Relaxed structures from a DFT study of interstitial H in amorphous In-Ga-Zn oxide (In:Ga:Zn = 2:1:3)

They can include metastable forms and reference structures, such as a clean host or a free molecule. Learned potentials proposed many of the starting structures, and made any amorphous part.

A periodic cell (Ga12HIn24O90Zn36, charge -1), relaxed in r2SCAN:
163
Lattice="12.5641 0 0 0 12.5641 0 0 0 12.5641" pbc="T T T"
In 9.737 1.541 0.102
O 8.556 10.22 0.127
Zn 5.527 7.053 0.182
O 2.772 1.995 0.279
Zn 3.962 9.766 0.321
O 3.665 4.8 0.518
O 10.321 5.589 0.542
O 0.891 6.913 0.486
In 0.279 8.885 0.74
O 5.777 2.246 0.83
O 6.558 5.499 0.763
O 3.88 11.83 0.779
O 0.633 0.318 0.874
Ga 0.912 2.149 0.881
Zn 2.679 6.371 0.871
O 3.916 7.915 0.939
O 11.531 2.514 1.12
O 8.666 3.134 1.159
Zn 1.927 11.553 1.157
O 7.005 8.128 1.27
Ga 11.575 12.285 1.491
In 5.248 4.126 1.682
O 11.641 10.416 1.669
O 6.841 11.705 1.728
O 9.776 0.198 1.814
Zn 6.314 9.81 1.767
Zn 8.718 11.142 1.91
Zn 6.556 1.052 2.09
Ga 10.499 6.092 2.295
O 11.301 7.803 2.331
O 1.536 8.785 2.688
Zn 4.186 11.873 2.699
O 1.165 2.667 2.806
O 4.663 9.91 2.756
Zn 11.776 3.317 2.869
O 2.428 6.08 2.869
In 7.15 6.687 2.851
Ga 8.432 3.54 2.981
O 8.911 5.596 2.996
O 5.122 6.364 3.037
O 11.93 5.241 3.082
In 3.717 7.901 3.085
Ga 10.863 9.438 3.089
O 2.242 11.775 3.099
In 0.592 6.933 3.18
O 6.717 4.199 3.284
O 9.112 9.88 3.33
O 11.851 0.28 3.443
O 7.875 1.665 3.363
Zn 2.242 4.224 3.387
Zn 9.897 1.142 3.553
O 4.107 3.548 3.588
O 5.242 0.574 3.656
O 10.101 3.099 3.899
In 1.177 0.805 4.164
In 1.572 10.072 4.332
Zn 5.326 4.965 4.426
O 11.863 10.018 4.539
Ga 4.565 2.038 4.571
O 7.052 7.884 4.708
Zn 4.969 10.172 4.676
In 7.266 0.23 4.797
O 6.819 10.695 4.847
Ga 8.295 9.271 4.948
O 9.377 0 5.039
O 3.372 8.924 4.968
O 9.825 7.914 5.066
Zn 11.184 11.81 5.073
O 0.271 7.452 5.184
O 2.907 1.593 5.34
O 1.544 4.924 5.277
O 1.325 11.65 5.613
O 6.092 2.158 5.664
O 0.016 2.237 5.796
Zn 10.857 3.254 5.768
O 7.828 5.315 5.768
Zn 11.446 8.626 5.916
Ga 0.096 5.841 5.999
O 4.878 5.854 5.979
Ga 9.34 6.38 5.958
Zn 1.701 3.085 6.095
O 10.882 5.29 6.266
In 7.64 3.421 6.441
O 4.469 11.084 6.41
Zn 3.11 5.615 6.524
In 6.487 6.963 6.661
O 8.512 9.97 6.703
Zn 3.064 12.51 6.681
O 7.407 0.096 6.925
O 9.47 2.547 6.89
O 11.328 12.343 6.964
Zn 9.44 0.48 7.066
In 6.585 10.735 7.132
In 3.702 9.225 7.197
O 8.521 7.271 7.434
O 1.627 9.313 7.36
H 5.082 3.513 7.471
O 2.533 4.045 7.518
In 0.314 11.014 7.548
Zn 6.099 1.294 7.58
Zn 12.415 1.358 7.582
O 5.737 8.771 7.589
O 11.444 9.344 7.668
O 0.383 6.279 7.815
O 1.569 0.193 7.891
O 3.182 7.107 7.938
O 4.346 0.795 8.096
Ga 1.425 7.72 8.264
O 7.164 2.744 8.383
In 9.391 9.186 8.399
In 3.894 2.811 8.583
O 12.09 3.69 8.652
O 6.23 5.94 8.702
In 11.115 5.563 8.822
Zn 1.299 4.349 8.976
O 9.159 4.839 8.982
O 9.401 0.749 9.099
In 9.131 2.782 9.338
O 3.815 10.049 9.305
O 6.437 11.27 9.265
In 8.121 6.636 9.449
O 10.389 7.528 9.448
Zn 6.403 4.137 9.49
O 12.273 1.103 9.554
In 4.203 6.149 9.614
Zn 4.585 12.094 9.573
Zn 1.606 0.739 9.745
O 0.146 10.803 9.713
O 2.254 2.581 9.829
Zn 11.816 8.996 9.811
Zn 8.168 12.031 9.821
O 7.742 8.681 9.949
O 9.727 10.738 9.854
O 1.142 8.2 10.021
In 5.726 9.269 9.976
Zn 11.069 12.265 10.013
O 4.59 4.109 10.194
O 2.263 5.473 10.301
Zn 12.145 2.778 10.423
In 2.023 10.235 10.412
O 2.849 12.218 10.736
O 11.79 5.63 10.839
O 5.028 7.493 10.9
O 5.107 1.062 10.96
O 7.443 3.422 11.025
O 10.28 2.956 11.167
Zn 0.892 6.551 11.154
In 2.845 3.707 11.535
O 8.514 6.644 11.519
Zn 10.527 6.996 11.555
O 7.843 0.595 11.704
Ga 6.535 1.955 11.726
O 11.329 8.807 11.798
Zn 10.244 10.471 11.822
O 0.712 3.425 12.014
O 5.69 10.086 11.984
Ga 3.722 0.625 12.117
Zn 7.957 8.489 12.059
O 10.86 12.332 12.055
Zn 6.994 11.484 12.284
Zn 11.525 4.254 12.412
In 8.331 4.777 12.49
O 1.926 9.982 12.507

A periodic cell (Ga12HIn24O90Zn36, charge -1), relaxed in HSE06:
163
Lattice="12.5641 0 0 0 12.5641 0 0 0 12.5641" pbc="T T T"
In 9.744 1.542 0.1
O 8.56 10.212 0.129
Zn 5.519 7.065 0.194
O 2.761 1.987 0.258
Zn 3.952 9.766 0.308
O 10.3 5.582 0.536
O 0.906 6.937 0.481
O 3.636 4.772 0.553
O 6.533 5.492 0.749
In 0.282 8.891 0.733
O 5.79 2.242 0.833
O 3.872 11.836 0.77
O 0.623 0.322 0.875
Ga 0.906 2.15 0.875
Zn 2.682 6.372 0.897
O 3.911 7.923 0.957
O 11.527 2.511 1.112
O 8.664 3.135 1.147
Zn 1.924 11.563 1.147
O 7.003 8.121 1.28
Ga 11.575 12.288 1.497
In 5.252 4.112 1.668
O 11.644 10.417 1.666
O 6.851 11.694 1.736
O 9.781 0.202 1.809
Zn 6.308 9.804 1.781
Zn 8.731 11.135 1.909
Zn 6.558 1.045 2.099
Ga 10.494 6.094 2.281
O 11.296 7.803 2.332
O 1.521 8.792 2.691
Zn 4.182 11.876 2.689
O 1.165 2.666 2.798
O 4.664 9.917 2.772
Zn 11.776 3.325 2.853
O 2.417 6.101 2.889
In 7.146 6.694 2.862
Ga 8.428 3.542 2.967
O 11.934 5.251 3.048
O 8.9 5.607 2.968
O 5.125 6.4 3.056
In 3.707 7.914 3.092
Ga 10.868 9.437 3.084
O 2.239 11.784 3.094
In 0.581 6.944 3.184
O 6.716 4.21 3.259
O 9.122 9.876 3.341
O 11.856 0.283 3.443
O 7.867 1.667 3.376
Zn 2.247 4.231 3.379
Zn 9.89 1.146 3.551
O 4.112 3.547 3.58
O 5.244 0.572 3.662
O 10.097 3.105 3.88
In 1.178 0.803 4.154
In 1.575 10.085 4.316
Zn 5.317 4.974 4.409
O 11.866 10.013 4.53
Ga 4.569 2.04 4.564
O 7.065 7.877 4.718
Zn 4.977 10.161 4.691
In 7.274 0.221 4.798
O 6.826 10.694 4.86
O 9.376 -0.001 5.034
O 3.359 8.932 4.964
Ga 8.303 9.262 4.96
O 9.82 7.912 5.09
Zn 11.188 11.809 5.068
O 0.265 7.439 5.179
O 2.906 1.589 5.319
O 1.548 4.921 5.291
O 1.312 11.647 5.596
O 6.084 2.191 5.663
O 0.013 2.238 5.801
Zn 10.851 3.264 5.758
O 7.84 5.307 5.778
Zn 11.453 8.625 5.91
Ga 0.102 5.84 6.009
O 4.903 5.826 5.997
Ga 9.342 6.377 5.975
Zn 1.702 3.082 6.086
O 10.889 5.292 6.255
In 7.644 3.424 6.445
O 4.468 11.074 6.421
Zn 3.13 5.603 6.541
In 6.49 6.958 6.667
O 8.498 9.955 6.721
Zn 3.068 12.513 6.674
O 7.385 0.094 6.91
O 9.463 2.55 6.87
O 11.327 12.316 6.963
Zn 9.438 0.491 7.057
In 6.584 10.731 7.133
In 3.703 9.228 7.205
O 8.512 7.26 7.444
O 1.639 9.308 7.371
H 5.112 3.511 7.537
O 2.551 4.021 7.516
In 0.316 10.997 7.545
Zn 6.093 1.317 7.561
Zn 12.42 1.318 7.559
O 5.728 8.768 7.569
O 11.443 9.34 7.669
O 0.382 6.29 7.818
O 1.571 0.165 7.88
O 3.189 7.097 7.952
O 4.346 0.806 8.099
Ga 1.438 7.715 8.269
O 7.18 2.753 8.38
In 9.394 9.179 8.401
In 3.892 2.809 8.609
O 12.107 3.724 8.671
O 6.236 5.946 8.724
In 11.125 5.569 8.848
Zn 1.322 4.359 8.971
O 9.178 4.841 9
O 9.393 0.764 9.09
In 9.123 2.789 9.347
O 3.818 10.034 9.315
O 6.44 11.26 9.257
O 10.384 7.529 9.444
O 12.278 1.1 9.532
Zn 6.39 4.13 9.489
In 8.127 6.633 9.45
In 4.212 6.15 9.63
Zn 4.594 12.094 9.567
Zn 1.611 0.738 9.724
O 0.161 10.802 9.702
O 2.258 2.582 9.841
Zn 11.821 8.999 9.811
O 9.729 10.735 9.844
Zn 8.175 12.034 9.814
O 7.732 8.672 9.944
O 1.145 8.207 10.015
In 5.727 9.267 9.979
Zn 11.065 12.277 10.009
O 4.581 4.119 10.212
O 2.273 5.478 10.311
Zn 12.15 2.77 10.407
In 2.024 10.237 10.402
O 2.852 12.213 10.723
O 11.791 5.647 10.851
O 5.021 7.502 10.903
O 5.114 1.056 10.97
O 7.439 3.421 11.031
O 10.285 2.934 11.156
Zn 0.897 6.56 11.153
In 2.831 3.713 11.543
O 8.507 6.64 11.516
Zn 10.52 6.998 11.558
O 7.842 0.589 11.704
Ga 6.542 1.949 11.73
O 11.333 8.811 11.801
Zn 10.24 10.474 11.815
O 0.706 3.421 12.012
O 5.688 10.08 11.982
Ga 3.715 0.623 12.101
Zn 7.944 8.487 12.058
O 10.852 12.338 12.05
Zn 6.997 11.475 12.3
Zn 11.507 4.247 12.396
In 8.309 4.785 12.498
O 1.92 9.988 12.493

A periodic cell (Ga12HIn24O90Zn36, charge -1), relaxed in r2SCAN:
163
Lattice="12.5641 0 0 0 12.5641 0 0 0 12.5641" pbc="T T T"
In 8.326 4.869 0.029
In 9.797 1.562 0.127
O 8.615 10.204 0.132
Zn 5.485 7.031 0.165
Zn 3.914 9.734 0.159
O 2.785 2.014 0.32
O 0.896 6.957 0.398
O 6.388 5.375 0.528
O 10.359 5.589 0.464
O 3.541 4.779 0.621
O 5.743 2.125 0.743
In 0.297 8.915 0.713
O 3.939 11.855 0.735
Zn 2.623 6.381 0.925
O 3.889 7.919 0.925
O 0.672 0.342 0.96
Ga 0.909 2.181 0.967
Zn 1.981 11.563 1.048
O 8.593 3.096 1.077
O 11.527 2.521 1.249
O 6.981 8.058 1.267
Ga 11.603 12.302 1.511
In 5.201 4.005 1.562
Zn 6.253 9.765 1.646
O 11.715 10.447 1.707
O 6.858 11.634 1.672
O 9.812 0.205 1.842
Zn 8.735 11.143 1.901
Zn 6.516 0.946 2.024
Ga 10.48 6.142 2.211
O 11.297 7.847 2.33
O 8.806 5.652 2.67
O 1.518 8.778 2.729
Zn 4.225 11.805 2.656
O 4.701 9.884 2.767
O 1.199 2.655 2.861
Ga 8.305 3.486 2.897
O 2.401 6.081 2.935
O 11.896 5.269 2.956
In 7.13 6.777 2.979
O 2.278 11.681 3.042
Zn 11.755 3.342 3.053
In 3.65 7.959 3.061
Ga 10.927 9.482 3.13
O 6.654 4.241 3.151
O 5.115 6.501 3.212
In 0.553 6.931 3.205
O 7.827 1.606 3.267
O 9.197 9.991 3.375
O 11.894 0.355 3.518
Zn 9.916 1.216 3.543
O 4.103 3.487 3.478
Zn 2.245 4.212 3.529
O 5.264 0.524 3.613
O 9.877 3.195 3.862
In 1.332 0.751 4.019
Zn 5.21 4.929 4.309
In 1.611 10.085 4.393
Ga 4.56 1.992 4.478
O 11.941 10.018 4.602
Zn 5.064 10.131 4.668
In 7.317 0.279 4.787
O 7.047 8.014 4.757
O 6.885 10.76 4.832
O 3.406 8.948 4.973
Ga 8.353 9.38 4.97
O 9.451 0.159 5.111
O 9.832 8.019 5.064
Zn 11.261 11.897 5.128
O 0.21 7.119 5.235
O 2.971 1.469 5.287
O 12.039 3.68 5.276
O 1.886 4.691 5.477
O 5.997 2.249 5.616
O 1.353 11.735 5.636
H 12.546 2.973 5.744
O 7.962 5.414 5.66
Zn 10.11 3.688 5.785
Zn 11.579 8.495 5.903
Ga 0.145 5.425 5.965
Ga 9.343 6.573 6.071
O 5.276 5.343 6.154
O 4.526 11.067 6.392
Zn 1.962 2.767 6.487
In 7.072 3.816 6.596
Zn 3.361 5.421 6.576
O 10.771 5.514 6.567
In 6.483 7.03 6.636
O 8.537 10.069 6.727
Zn 3.035 12.411 6.689
O 7.397 0.137 6.906
O 11.47 0.029 6.976
O 8.962 2.786 7.009
Zn 9.43 0.695 7.051
In 6.593 10.755 7.128
O 1.559 9.153 7.159
In 3.663 9.262 7.198
Zn 5.995 1.244 7.388
O 8.438 7.408 7.473
Zn 12.541 1.635 7.596
O 5.721 8.779 7.557
O 11.405 9.374 7.582
In 0.248 10.981 7.552
O 3.099 3.851 7.706
O 0.571 5.983 7.78
O 3.291 7.026 7.822
O 4.274 0.803 8.051
Ga 1.476 7.559 8.092
O 2.008 11.827 8.29
O 6.316 2.948 8.357
In 9.415 9.28 8.417
O 12.119 3.592 8.658
O 6.268 5.982 8.736
Zn 1.452 4.217 8.82
In 11.168 5.531 8.775
O 9.362 0.874 9.044
In 4.203 2.639 9.053
O 9.15 4.897 9.075
O 3.848 9.954 9.303
O 6.403 11.295 9.25
In 9.176 2.876 9.382
O 10.402 7.542 9.396
O 12.422 1.011 9.497
In 8.168 6.722 9.467
Zn 4.505 11.992 9.461
Zn 1.752 0.686 9.601
In 4.175 6.151 9.611
Zn 6.49 4.349 9.76
O 1.187 8.155 9.832
Zn 11.859 8.873 9.791
O 12.539 10.708 9.761
O 9.677 10.861 9.835
Zn 8.138 12.12 9.776
O 2.273 2.531 9.906
O 7.779 8.746 9.978
In 5.753 9.244 9.96
Zn 11.127 12.266 10.002
O 2.254 5.423 10.248
In 1.976 10.332 10.219
Zn 12.27 2.678 10.43
O 4.648 4.206 10.407
O 5.059 1.286 10.815
O 11.821 5.642 10.777
O 2.958 12.22 10.774
O 4.998 7.505 10.887
O 7.586 3.366 10.981
Zn 0.927 6.577 11.063
O 10.41 2.891 11.158
O 8.524 6.682 11.54
Zn 10.563 6.986 11.527
O 7.828 0.553 11.641
In 2.766 3.754 11.592
Ga 6.582 1.945 11.664
O 11.326 8.803 11.794
Zn 10.271 10.484 11.765
O 5.721 10.035 11.994
Ga 3.782 0.702 12.108
O 0.689 3.398 12.062
Zn 7.985 8.486 12.103
O 10.895 12.35 12.062
Zn 7.051 11.43 12.241
Zn 11.536 4.244 12.379
O 1.924 10.003 12.383

A periodic cell (Ga12HIn24O90Zn36, charge -1), relaxed in HSE06:
163
Lattice="12.5641 0 0 0 12.5641 0 0 0 12.5641" pbc="T T T"
In 9.801 1.579 0.124
Zn 3.876 9.703 0.129
O 8.627 10.189 0.139
Zn 5.452 7.036 0.166
O 2.782 2.011 0.311
In 8.332 5.008 0.251
O 6.316 5.338 0.407
O 10.432 5.598 0.447
O 0.908 6.97 0.39
O 3.504 4.75 0.644
O 5.753 2.114 0.738
In 0.295 8.907 0.713
O 3.925 11.861 0.74
O 0.662 0.356 0.949
Ga 0.904 2.191 0.969
Zn 2.616 6.373 0.953
O 3.873 7.919 0.964
Zn 1.967 11.576 1.036
O 8.591 3.107 1.052
O 11.527 2.529 1.241
O 6.922 8.068 1.252
Ga 11.593 12.297 1.447
In 5.198 3.989 1.519
Zn 6.181 9.774 1.616
O 11.725 10.455 1.698
O 6.865 11.598 1.68
O 9.821 0.203 1.829
Zn 8.744 11.13 1.907
Zn 6.439 0.881 2.011
Ga 10.5 6.211 2.169
O 11.336 7.887 2.332
O 8.748 5.859 2.405
O 1.52 8.778 2.746
Zn 4.172 11.796 2.663
O 4.682 9.885 2.804
O 1.194 2.669 2.859
Ga 8.248 3.302 2.88
Zn 11.734 3.39 3.026
O 11.846 5.322 2.994
O 2.392 6.095 2.952
In 7.119 6.881 3.005
O 2.24 11.701 3.042
O 6.7 4.245 3.063
In 3.636 7.963 3.089
Ga 10.942 9.512 3.132
O 7.79 1.503 3.242
In 0.555 6.944 3.24
O 5.131 6.535 3.262
O 9.199 9.969 3.391
O 11.901 0.354 3.535
O 4.146 3.495 3.475
Zn 2.275 4.211 3.532
O 5.246 0.488 3.632
Zn 9.973 1.173 3.552
O 9.849 3.148 3.799
In 1.316 0.769 4.032
Zn 5.3 4.914 4.281
In 1.603 10.103 4.38
Ga 4.573 1.986 4.469
O 11.948 10.015 4.608
Zn 5.041 10.155 4.693
In 7.337 0.208 4.778
O 7.108 7.933 4.847
O 6.892 10.706 4.861
O 3.384 8.969 4.991
Ga 8.372 9.353 5.01
O 9.448 0.132 5.111
O 9.84 8.019 5.102
Zn 11.284 11.896 5.147
O 2.978 1.474 5.263
O 11.979 3.758 5.271
O 0.243 7.133 5.255
O 1.904 4.699 5.477
O 8.274 5.141 5.532
O 6.01 2.291 5.585
O 1.349 11.731 5.634
H 12.449 3.029 5.721
Zn 9.996 3.798 5.718
Zn 11.589 8.49 5.924
Ga 0.154 5.444 5.989
O 5.39 5.356 6.141
Ga 9.329 6.559 6.072
Zn 1.954 2.795 6.448
O 4.528 11.086 6.404
In 7.118 3.814 6.602
Zn 3.417 5.406 6.579
O 10.819 5.614 6.628
In 6.41 7.085 6.744
Zn 3.024 12.437 6.687
O 8.497 10.011 6.781
O 7.368 0.136 6.88
O 11.468 0.007 6.987
Zn 9.427 0.733 7.046
O 8.989 2.77 7.031
O 1.564 9.144 7.199
In 3.634 9.321 7.22
In 6.585 10.769 7.154
Zn 5.984 1.283 7.343
O 8.368 7.302 7.464
Zn 12.533 1.634 7.575
O 5.676 8.823 7.585
O 11.399 9.383 7.6
In 0.248 10.982 7.567
O 3.115 3.847 7.692
O 0.621 5.977 7.793
O 3.336 7.011 7.83
O 4.284 0.815 8.054
Ga 1.523 7.54 8.108
O 6.286 2.983 8.324
O 2.013 11.818 8.279
In 9.412 9.27 8.449
O 12.153 3.599 8.657
Zn 1.474 4.238 8.815
In 11.174 5.512 8.763
O 6.257 5.999 8.806
O 9.362 0.871 9.05
In 4.201 2.647 9.041
O 9.162 4.884 9.084
O 3.842 9.972 9.322
O 6.408 11.288 9.26
In 9.167 2.868 9.412
O 10.371 7.549 9.384
O 12.435 0.996 9.474
In 8.189 6.692 9.5
Zn 4.515 12.015 9.476
Zn 1.761 0.685 9.59
In 4.179 6.148 9.646
Zn 6.482 4.329 9.797
O 1.2 8.157 9.832
Zn 11.875 8.867 9.774
O 12.549 10.711 9.759
O 9.673 10.846 9.843
Zn 8.146 12.125 9.788
O 2.287 2.531 9.899
O 7.75 8.714 9.967
In 5.739 9.249 9.973
Zn 11.118 12.277 9.991
In 1.97 10.341 10.217
O 2.271 5.424 10.266
Zn 12.297 2.66 10.403
O 4.63 4.192 10.407
O 11.831 5.658 10.739
O 5.059 1.262 10.823
O 2.944 12.216 10.778
O 7.593 3.3 10.941
O 4.929 7.547 10.901
O 10.443 2.852 11.141
Zn 0.934 6.581 11.06
Zn 10.578 6.985 11.507
In 2.761 3.744 11.59
O 8.544 6.694 11.574
O 7.826 0.527 11.651
Ga 6.592 1.926 11.656
O 11.346 8.802 11.783
Zn 10.274 10.474 11.755
O 5.696 10.042 11.998
Ga 3.773 0.698 12.103
O 0.695 3.387 12.051
Zn 7.974 8.485 12.111
O 10.888 12.352 12.06
Zn 11.53 4.224 12.323
Zn 7.064 11.408 12.254
O 1.909 10.005 12.379

A periodic cell (Ga12HIn24O90Zn36, charge -1), relaxed in r2SCAN:
163
Lattice="12.5641 0 0 0 12.5641 0 0 0 12.5641" pbc="T T T"
O 1.893 9.978 0.011
In 9.739 1.515 0.061
O 8.525 10.191 0.074
Zn 5.467 7.044 0.214
O 2.796 2.08 0.4
O 3.768 4.933 0.406
O 10.319 5.532 0.506
O 0.87 6.904 0.504
Zn 4.061 9.843 0.451
In 0.24 8.876 0.745
O 6.589 5.558 0.796
O 0.648 0.326 0.894
Ga 0.904 2.169 0.883
O 5.819 2.293 0.854
Zn 2.669 6.399 0.878
O 3.851 11.885 0.877
O 3.903 7.967 0.951
O 11.502 2.48 1.094
O 8.649 3.097 1.131
Zn 1.899 11.516 1.233
O 6.95 8.257 1.389
Ga 11.574 12.292 1.467
In 5.232 4.174 1.681
O 11.614 10.422 1.675
O 9.773 0.212 1.807
Zn 8.798 11.12 1.813
O 6.898 11.712 1.773
Zn 6.599 1.083 2.089
Ga 10.504 6.08 2.248
O 11.279 7.806 2.316
Zn 6.516 9.855 2.416
O 1.511 8.799 2.72
O 1.125 2.72 2.766
Zn 11.751 3.334 2.823
In 7.135 6.661 2.839
O 4.597 9.952 2.77
Zn 4.133 11.945 2.786
O 8.913 5.588 2.936
O 2.414 6.075 2.874
Ga 8.444 3.548 2.952
O 5.102 6.34 3.026
O 11.919 5.245 3.074
In 3.708 7.895 3.1
Ga 10.862 9.438 3.102
In 0.578 6.937 3.156
O 2.192 11.796 3.172
O 6.736 4.195 3.264
O 9.108 9.884 3.317
O 11.821 0.257 3.441
O 7.879 1.664 3.445
O 4.097 3.582 3.479
Zn 2.22 4.223 3.458
Zn 9.914 1.125 3.578
O 5.317 0.591 3.682
O 10.085 3.098 3.855
In 1.107 0.931 4.127
In 1.535 10.1 4.369
Ga 4.575 2.09 4.486
Zn 5.351 4.907 4.451
O 6.778 10.568 4.542
O 11.87 9.998 4.556
In 7.33 0.043 4.666
O 7.068 7.851 4.684
Zn 4.842 10.239 4.72
O 3.332 8.93 4.982
Ga 8.302 9.227 4.951
O 2.922 1.56 5.109
O 9.826 7.925 5.07
Zn 11.281 11.824 5.127
O 9.414 12.517 5.105
O 0.261 7.36 5.173
O 1.631 4.826 5.386
O 0.02 2.325 5.627
Zn 10.881 3.272 5.697
O 1.228 11.679 5.698
O 5.791 2.644 5.761
O 7.878 5.319 5.754
O 4.9 5.936 5.918
Zn 11.493 8.559 5.909
Ga 0.151 5.759 6.01
Ga 9.371 6.376 5.965
Zn 1.854 2.976 6.263
In 7.68 3.379 6.316
O 10.907 5.281 6.288
O 4.402 11.124 6.431
Zn 3.177 5.613 6.528
Zn 2.851 0 6.561
O 7.092 0.222 6.731
In 6.51 6.962 6.653
O 8.368 10.031 6.675
O 9.507 2.545 6.837
Zn 9.48 0.509 7.039
O 11.441 12.392 7.012
In 3.638 9.153 7.173
In 6.469 10.821 7.164
O 1.529 9.133 7.266
O 8.526 7.295 7.418
Zn 5.84 1.452 7.499
Zn 12.439 1.527 7.53
O 1.916 1.482 7.559
O 2.911 4.079 7.637
O 5.705 8.794 7.555
O 11.331 9.335 7.621
In 0.268 10.883 7.597
O 0.438 6.171 7.832
O 3.218 7.085 7.966
O 7.153 2.802 8.267
Ga 1.452 7.623 8.313
O 2.225 11.647 8.281
In 9.319 9.199 8.37
In 3.842 2.427 8.61
O 12.21 3.584 8.619
H 2.947 11.047 8.578
O 6.258 5.925 8.678
In 11.179 5.464 8.809
Zn 1.449 4.241 8.918
O 9.344 0.729 9.01
O 9.211 4.82 9.005
O 6.438 11.278 9.238
In 9.091 2.763 9.302
O 3.748 9.868 9.339
In 8.161 6.609 9.439
O 10.381 7.475 9.42
Zn 1.747 0.651 9.52
O 12.397 0.94 9.478
Zn 6.385 4.09 9.451
In 4.217 6.048 9.598
Zn 11.766 8.88 9.811
O 0.042 10.678 9.755
O 9.686 10.746 9.824
O 7.741 8.652 9.923
In 5.716 9.122 9.886
Zn 8.153 12.039 9.871
O 2.264 2.512 9.984
O 1.109 8.147 10.043
Zn 11.09 12.216 9.971
O 4.592 4.01 10.101
Zn 4.801 11.793 10.215
O 2.267 5.445 10.304
Zn 12.288 2.619 10.392
In 1.948 10.203 10.498
O 11.792 5.59 10.822
O 2.873 12.179 10.824
O 5.07 7.404 10.903
O 7.463 3.387 11.002
O 5.075 1.039 11.071
O 10.357 2.834 11.069
Zn 0.897 6.487 11.177
O 8.497 6.645 11.536
Zn 10.524 6.946 11.532
In 2.878 3.725 11.553
O 7.82 0.544 11.707
Ga 6.543 1.939 11.75
O 5.437 10.379 11.671
O 11.277 8.763 11.82
Zn 10.223 10.437 11.759
O 0.713 3.411 12.011
O 10.853 12.291 12.038
Ga 3.633 0.672 12.207
Zn 7.955 8.414 12.184
Zn 11.491 4.18 12.317
Zn 6.929 11.396 12.375
In 8.308 4.765 12.493

A periodic cell (Ga12HIn24O90Zn36, charge -1), relaxed in HSE06:
163
Lattice="12.5641 0 0 0 12.5641 0 0 0 12.5641" pbc="T T T"
In 9.747 1.517 0.061
O 8.528 10.185 0.073
Zn 5.461 7.055 0.229
O 2.788 2.07 0.377
O 3.746 4.902 0.436
Zn 4.045 9.843 0.427
O 10.303 5.531 0.499
O 0.884 6.923 0.499
In 0.242 8.877 0.738
O 6.572 5.552 0.794
O 0.638 0.332 0.893
Ga 0.901 2.171 0.874
O 5.832 2.289 0.861
Zn 2.673 6.396 0.902
O 3.837 11.881 0.868
O 3.897 7.974 0.965
O 11.503 2.484 1.083
O 8.652 3.101 1.122
Zn 1.89 11.524 1.226
O 6.947 8.25 1.395
Ga 11.574 12.292 1.469
In 5.238 4.158 1.675
O 11.623 10.423 1.67
O 9.781 0.213 1.801
Zn 8.802 11.12 1.812
O 6.901 11.7 1.768
Zn 6.593 1.067 2.101
Ga 10.498 6.085 2.236
O 11.278 7.807 2.316
Zn 6.51 9.853 2.427
O 1.5 8.803 2.724
O 1.127 2.721 2.757
Zn 11.751 3.343 2.808
In 7.129 6.666 2.844
O 4.597 9.956 2.792
Zn 4.126 11.941 2.776
Ga 8.439 3.544 2.94
O 8.901 5.599 2.907
O 2.404 6.094 2.891
O 11.92 5.256 3.042
O 5.103 6.373 3.043
In 3.698 7.91 3.103
Ga 10.869 9.441 3.094
In 0.569 6.945 3.162
O 2.183 11.804 3.171
O 6.736 4.201 3.25
O 9.117 9.879 3.317
O 11.828 0.263 3.441
O 7.875 1.654 3.447
O 4.106 3.583 3.481
Zn 2.225 4.23 3.461
Zn 9.907 1.124 3.576
O 5.308 0.588 3.683
O 10.081 3.1 3.835
In 1.107 0.94 4.115
Zn 5.343 4.924 4.434
In 1.537 10.11 4.354
Ga 4.578 2.089 4.488
O 11.873 9.997 4.546
O 6.791 10.576 4.546
In 7.332 0.049 4.683
O 7.074 7.848 4.69
Zn 4.859 10.221 4.736
O 3.321 8.934 4.981
Ga 8.306 9.223 4.955
O 2.917 1.562 5.096
O 9.82 7.923 5.086
Zn 11.286 11.825 5.122
O 9.413 12.518 5.105
O 0.252 7.352 5.169
O 1.629 4.831 5.394
O 0.015 2.32 5.627
Zn 10.87 3.28 5.686
O 1.227 11.663 5.693
O 5.814 2.622 5.751
O 7.887 5.315 5.76
O 4.927 5.904 5.947
Zn 11.492 8.563 5.9
Ga 0.154 5.764 6.021
Ga 9.373 6.374 5.977
Zn 1.847 2.972 6.262
In 7.67 3.395 6.335
O 10.912 5.284 6.277
O 4.411 11.106 6.442
Zn 3.191 5.607 6.543
Zn 2.839 12.556 6.554
O 7.079 0.198 6.732
In 6.516 6.961 6.659
O 8.356 10.009 6.686
O 9.489 2.552 6.814
Zn 9.497 0.526 7.035
O 11.452 12.372 7.012
In 3.636 9.155 7.177
In 6.47 10.807 7.172
O 1.541 9.126 7.276
O 8.522 7.285 7.425
Zn 5.852 1.451 7.501
Zn 12.456 1.497 7.516
O 5.694 8.786 7.549
O 1.923 1.474 7.558
O 2.902 4.068 7.633
O 11.331 9.331 7.621
In 0.273 10.864 7.593
O 0.426 6.19 7.835
O 3.223 7.079 7.98
O 7.157 2.817 8.276
Ga 1.462 7.619 8.32
O 2.221 11.637 8.276
In 9.321 9.192 8.369
In 3.841 2.439 8.607
O 12.221 3.611 8.634
H 2.94 11.042 8.572
O 6.268 5.933 8.701
In 11.188 5.467 8.827
Zn 1.465 4.241 8.935
O 9.341 0.751 9.006
O 9.227 4.821 9.019
O 6.442 11.268 9.234
In 9.08 2.772 9.316
O 3.746 9.864 9.341
In 8.169 6.609 9.439
O 10.376 7.476 9.418
Zn 1.75 0.654 9.512
O 12.401 0.943 9.47
Zn 6.378 4.095 9.466
In 4.223 6.059 9.615
O 0.055 10.679 9.745
Zn 11.77 8.882 9.812
O 9.691 10.743 9.811
O 7.733 8.647 9.907
In 5.717 9.119 9.883
Zn 8.165 12.044 9.859
O 2.281 2.514 9.984
O 1.112 8.156 10.039
Zn 11.1 12.217 9.973
O 4.58 4.028 10.099
Zn 4.806 11.788 10.212
O 2.279 5.452 10.319
Zn 12.275 2.619 10.38
In 1.948 10.208 10.488
O 11.794 5.603 10.828
O 2.875 12.175 10.813
O 5.069 7.415 10.908
O 7.457 3.389 11.016
O 5.089 1.025 11.088
O 10.351 2.825 11.067
Zn 0.9 6.498 11.176
O 8.489 6.642 11.533
Zn 10.517 6.948 11.529
In 2.872 3.726 11.554
O 7.826 0.543 11.708
O 5.439 10.372 11.663
Ga 6.552 1.931 11.761
O 11.281 8.766 11.821
Zn 10.219 10.439 11.751
O 0.71 3.406 12.002
O 10.848 12.296 12.035
Ga 3.63 0.666 12.194
Zn 7.952 8.411 12.191
Zn 11.483 4.179 12.309
Zn 6.932 11.39 12.376
In 8.294 4.774 12.505
O 1.882 9.984 12.559
